Relaxed structures: Fmmm Cs2P3(001) on P63/mmc MoSe2(0001)

3 cells of Cs2P3(001) on 14 of MoSe2(0001), with [110] along [11-20]; the film is strained by −1.5% and −4.3% in the plane and +1.6% along its normal. The learned potential PET-MAD placed the film on the substrate, for up to three pairs of terminations. DFT then relaxed up to 6 Å on each side of the interface, with the rest of the substrate held and the rest of the film rigid, and the same atoms of each slab alone.

The interface (36 Cs, 56 Mo, 54 P and 112 Se atoms), relaxed in r2SCAN+rVV10:
258
Lattice="-6.6199 0 0 1.655 -20.0656 0 0 0 64" pbc="T T F"
Se -3.305 -19.11 7.617
Se 0.005 -19.11 7.617
Se -4.96 -16.244 7.617
Se -1.65 -16.244 7.617
Se -3.305 -13.377 7.617
Se 0.005 -13.377 7.617
Se -4.96 -10.511 7.617
Se -1.65 -10.511 7.617
Se -3.305 -7.644 7.617
Se 0.005 -7.644 7.617
Se -4.96 -4.778 7.617
Se -1.65 -4.778 7.617
Se -3.305 -1.911 7.617
Se 0.005 -1.911 7.617
Mo -4.962 -18.155 9.271
Mo -1.652 -18.155 9.271
Mo -3.307 -15.289 9.271
Mo 0.003 -15.289 9.271
Mo -4.962 -12.422 9.271
Mo -1.652 -12.422 9.271
Mo -3.307 -9.556 9.271
Mo 0.003 -9.556 9.271
Mo -4.962 -6.689 9.271
Mo -1.652 -6.689 9.271
Mo -3.307 -3.823 9.271
Mo 0.003 -3.823 9.271
Mo -4.962 -0.956 9.271
Mo -1.652 -0.956 9.271
Se -3.307 -19.112 10.92
Se 0.002 -19.112 10.92
Se -4.962 -16.245 10.92
Se -1.653 -16.245 10.92
Se -3.308 -13.379 10.92
Se 0.002 -13.379 10.92
Se -4.963 -10.512 10.92
Se -1.653 -10.512 10.92
Se -3.308 -7.646 10.92
Se 0.002 -7.646 10.92
Se -4.962 -4.779 10.92
Se -1.653 -4.779 10.92
Se -3.307 -1.912 10.92
Se 0.002 -1.912 10.92
Se -4.965 -18.155 14.205
Se -1.655 -18.155 14.205
Se -3.31 -15.288 14.205
Se 0 -15.288 14.205
Se -4.965 -12.422 14.205
Se -1.655 -12.422 14.205
Se -3.31 -9.555 14.205
Se 0 -9.555 14.205
Se -4.965 -6.689 14.205
Se -1.655 -6.689 14.205
Se -3.31 -3.822 14.205
Se 0 -3.822 14.205
Se -4.965 -0.955 14.205
Se -1.655 -0.955 14.205
Mo -3.31 -19.11 15.865
Mo 0 -19.11 15.865
Mo -4.965 -16.244 15.865
Mo -1.655 -16.244 15.865
Mo -3.31 -13.377 15.865
Mo 0 -13.377 15.865
Mo -4.965 -10.51 15.865
Mo -1.655 -10.51 15.865
Mo -3.31 -7.644 15.865
Mo 0 -7.644 15.865
Mo -4.965 -4.777 15.865
Mo -1.655 -4.777 15.865
Mo -3.31 -1.911 15.865
Mo 0 -1.911 15.865
Se -4.965 -18.155 17.524
Se -1.655 -18.155 17.524
Se -3.31 -15.288 17.524
Se 0 -15.288 17.524
Se -4.965 -12.422 17.524
Se -1.655 -12.422 17.524
Se -3.31 -9.555 17.524
Se 0 -9.555 17.524
Se -4.965 -6.689 17.524
Se -1.655 -6.689 17.524
Se -3.31 -3.822 17.524
Se 0 -3.822 17.524
Se -4.965 -0.955 17.524
Se -1.655 -0.955 17.524
Se -3.31 -19.11 20.768
Se 0 -19.11 20.768
Se -4.965 -16.244 20.768
Se -1.655 -16.244 20.768
Se -3.31 -13.377 20.768
Se 0 -13.377 20.768
Se -4.965 -10.51 20.768
Se -1.655 -10.51 20.768
Se -3.31 -7.644 20.768
Se 0 -7.644 20.768
Se -4.965 -4.777 20.768
Se -1.655 -4.777 20.768
Se -3.31 -1.911 20.768
Se 0 -1.911 20.768
Mo -4.965 -18.155 22.427
Mo -1.655 -18.155 22.427
Mo -3.31 -15.288 22.427
Mo 0 -15.288 22.427
Mo -4.965 -12.422 22.427
Mo -1.655 -12.422 22.427
Mo -3.31 -9.555 22.427
Mo 0 -9.555 22.427
Mo -4.965 -6.689 22.427
Mo -1.655 -6.689 22.427
Mo -3.31 -3.822 22.427
Mo 0 -3.822 22.427
Mo -4.965 -0.955 22.427
Mo -1.655 -0.955 22.427
Se -3.31 -19.11 24.087
Se 0 -19.11 24.087
Se -4.965 -16.244 24.087
Se -1.655 -16.244 24.087
Se -3.31 -13.377 24.087
Se 0 -13.377 24.087
Se -4.965 -10.51 24.087
Se -1.655 -10.51 24.087
Se -3.31 -7.644 24.087
Se 0 -7.644 24.087
Se -4.965 -4.777 24.087
Se -1.655 -4.777 24.087
Se -3.31 -1.911 24.087
Se 0 -1.911 24.087
Se -4.966 -18.154 27.314
Se -1.655 -18.153 27.315
Se -3.314 -15.287 27.32
Se -0.002 -15.286 27.325
Se -4.968 -12.42 27.331
Se -1.66 -12.422 27.337
Se -3.308 -9.558 27.337
Se 0.003 -9.557 27.34
Se -4.958 -6.694 27.327
Se -1.654 -6.693 27.335
Se -3.302 -3.826 27.324
Se 0.006 -3.827 27.325
Se -4.96 -0.962 27.309
Se -1.654 -0.957 27.314
Mo -3.31 -19.122 28.965
Mo 0 -19.115 28.972
Mo -4.963 -16.245 28.978
Mo -1.662 -16.242 28.978
Mo -3.322 -13.387 28.989
Mo 0.002 -13.379 28.988
Mo -4.958 -10.516 28.997
Mo -1.659 -10.51 28.997
Mo -3.312 -7.648 28.996
Mo 0.009 -7.636 28.99
Mo -4.953 -4.785 28.982
Mo -1.651 -4.777 28.986
Mo -3.307 -1.909 28.977
Mo 0.005 -1.902 28.972
Se -4.956 -18.165 30.616
Se -1.666 -18.165 30.614
Se -3.314 -15.299 30.642
Se -0.002 -15.295 30.635
Se -1.665 -12.438 30.631
Se 0.008 -9.544 30.634
Se -1.652 -6.691 30.641
Se -3.307 -3.815 30.636
Se 0.019 -3.808 30.616
Se -4.962 -0.955 30.63
Se -1.652 -0.955 30.633
Se -4.969 -12.428 30.652
Se -3.308 -9.557 30.657
Se -4.961 -6.682 30.651
Cs -0.035 -17.537 33.822
Cs -0.607 -11.122 33.839
Cs -1.311 -4.691 33.815
P -3.368 -17.749 35.37
P -3.917 -11.106 35.377
P -4.556 -4.422 35.371
P -3.256 -3.107 36.447
P -4.654 -19.07 36.453
P -2.124 -16.42 36.491
P -5.184 -12.432 36.474
P -2.668 -9.763 36.476
P -5.79 -5.754 36.497
Cs -1.375 -19.755 37.459
Cs 1.229 -15.801 37.535
Cs -1.914 -13.058 37.527
Cs 0.676 -9.13 37.503
Cs -2.515 -6.381 37.531
Cs 0.088 -2.422 37.464
P -4.675 -19.093 38.596
P -2.073 -16.475 38.629
P -5.228 -12.411 38.616
P -2.635 -9.784 38.62
P -5.825 -5.704 38.636
P -3.223 -3.084 38.59
P -3.395 -17.776 39.719
P -3.946 -11.087 39.719
P -4.498 -4.399 39.719
Cs -0.085 -17.782 41.369
Cs -3.675 -14.434 41.353
Cs -0.636 -11.093 41.369
Cs -4.227 -7.746 41.353
Cs -1.188 -4.405 41.369
Cs -4.778 -1.057 41.353
P -0.36 -14.432 42.998
P -0.911 -7.743 42.998
P -1.463 -1.055 42.998
P 1.441 -19.776 44.092
P -1.599 -15.787 44.09
P 0.889 -13.087 44.092
P -2.151 -9.098 44.09
P 0.338 -6.398 44.092
P -2.703 -2.41 44.09
Cs -1.866 -19.197 45.164
Cs -4.917 -16.36 45.164
Cs -2.417 -12.509 45.164
Cs -5.468 -9.671 45.164
Cs -2.969 -5.82 45.164
Cs -6.02 -2.983 45.164
P 1.438 -19.771 46.239
P -1.599 -15.79 46.238
P 0.886 -13.083 46.239
P -2.15 -9.102 46.238
P 0.334 -6.394 46.239
P -2.702 -2.413 46.238
P -0.36 -14.431 47.327
P -0.912 -7.743 47.327
P -1.464 -1.054 47.327
Cs -0.089 -17.779 48.961
Cs -3.67 -14.438 48.977
Cs -0.641 -11.09 48.961
Cs -4.222 -7.749 48.977
Cs -1.192 -4.402 48.961
Cs -4.774 -1.06 48.977
P -3.394 -17.776 50.606
P -3.946 -11.088 50.606
P -4.497 -4.399 50.606
P -4.658 -19.117 51.697
P -2.112 -16.457 51.702
P -5.21 -12.429 51.697
P -2.664 -9.769 51.702
P -5.761 -5.74 51.697
P -3.216 -3.08 51.702
Cs -1.355 -19.749 52.762
Cs 1.204 -15.811 52.769
Cs -1.907 -13.061 52.762
Cs 0.653 -9.123 52.769
Cs -2.458 -6.372 52.762
Cs 0.101 -2.434 52.769
P -4.644 -19.119 53.843
P -2.138 -16.446 53.846
P -5.196 -12.43 53.843
P -2.69 -9.758 53.846
P -5.747 -5.742 53.843
P -3.242 -3.069 53.846
P -3.385 -17.786 54.924
P -3.937 -11.098 54.924
P -4.489 -4.409 54.924
Cs -0.071 -17.788 56.376
Cs -0.622 -11.1 56.376
Cs -1.174 -4.411 56.376

The strained slab of Fmmm Cs2P3(001) alone (36 Cs and 54 P atoms), relaxed in r2SCAN+rVV10:
90
Lattice="-6.6199 0 0 1.655 -20.0656 0 0 0 35.84" pbc="T T F"
Cs -0.073 -17.779 6.793
Cs -0.62 -11.092 6.793
Cs -1.178 -4.402 6.793
P -3.38 -17.785 8.129
P -3.925 -11.1 8.13
P -4.487 -4.405 8.129
P -4.645 -19.12 9.234
P -2.136 -16.426 9.232
P -5.194 -12.433 9.234
P -2.684 -9.739 9.233
P -5.749 -5.744 9.235
P -3.239 -3.05 9.232
Cs -1.388 -19.747 10.323
Cs 1.235 -15.807 10.318
Cs -1.936 -13.06 10.327
Cs 0.688 -9.118 10.317
Cs -2.494 -6.37 10.325
Cs 0.131 -2.428 10.319
P -4.69 -19.08 11.385
P -2.075 -16.48 11.383
P -5.239 -12.393 11.384
P -2.624 -9.793 11.383
P -5.797 -5.7 11.385
P -3.182 -3.1 11.382
P -3.391 -17.77 12.48
P -3.943 -11.082 12.48
P -4.494 -4.393 12.48
Cs -0.081 -17.776 14.129
Cs -3.671 -14.429 14.114
Cs -0.633 -11.088 14.129
Cs -4.223 -7.74 14.114
Cs -1.185 -4.399 14.129
Cs -4.775 -1.052 14.114
P -0.356 -14.426 15.759
P -0.908 -7.738 15.759
P -1.46 -1.049 15.759
P 1.445 -19.77 16.852
P -1.596 -15.781 16.85
P 0.893 -13.081 16.852
P -2.148 -9.092 16.85
P 0.341 -6.393 16.852
P -2.699 -2.404 16.85
Cs -1.862 -19.192 17.925
Cs -4.913 -16.354 17.924
Cs -2.414 -12.503 17.925
Cs -5.465 -9.666 17.924
Cs -2.966 -5.815 17.925
Cs -6.016 -2.977 17.924
P 1.441 -19.766 18.999
P -1.595 -15.784 18.998
P 0.889 -13.077 18.999
P -2.147 -9.096 18.998
P 0.338 -6.389 18.999
P -2.698 -2.407 18.998
P -0.357 -14.426 20.088
P -0.909 -7.737 20.088
P -1.46 -1.049 20.088
Cs -0.086 -17.773 21.722
Cs -3.667 -14.432 21.737
Cs -0.637 -11.085 21.722
Cs -4.219 -7.743 21.737
Cs -1.189 -4.396 21.722
Cs -4.77 -1.055 21.737
P -3.39 -17.77 23.367
P -3.942 -11.082 23.367
P -4.494 -4.393 23.367
P -4.654 -19.111 24.457
P -2.109 -16.452 24.462
P -5.206 -12.423 24.457
P -2.66 -9.763 24.462
P -5.758 -5.734 24.457
P -3.212 -3.075 24.462
Cs -1.352 -19.744 25.523
Cs 1.208 -15.806 25.53
Cs -1.903 -13.055 25.523
Cs 0.656 -9.117 25.53
Cs -2.455 -6.367 25.523
Cs 0.104 -2.429 25.53
P -4.641 -19.113 26.603
P -2.135 -16.44 26.606
P -5.192 -12.425 26.603
P -2.687 -9.752 26.606
P -5.744 -5.736 26.603
P -3.238 -3.063 26.606
P -3.382 -17.781 27.685
P -3.933 -11.092 27.685
P -4.485 -4.404 27.685
Cs -0.067 -17.783 29.137
Cs -0.619 -11.094 29.137
Cs -1.171 -4.406 29.137
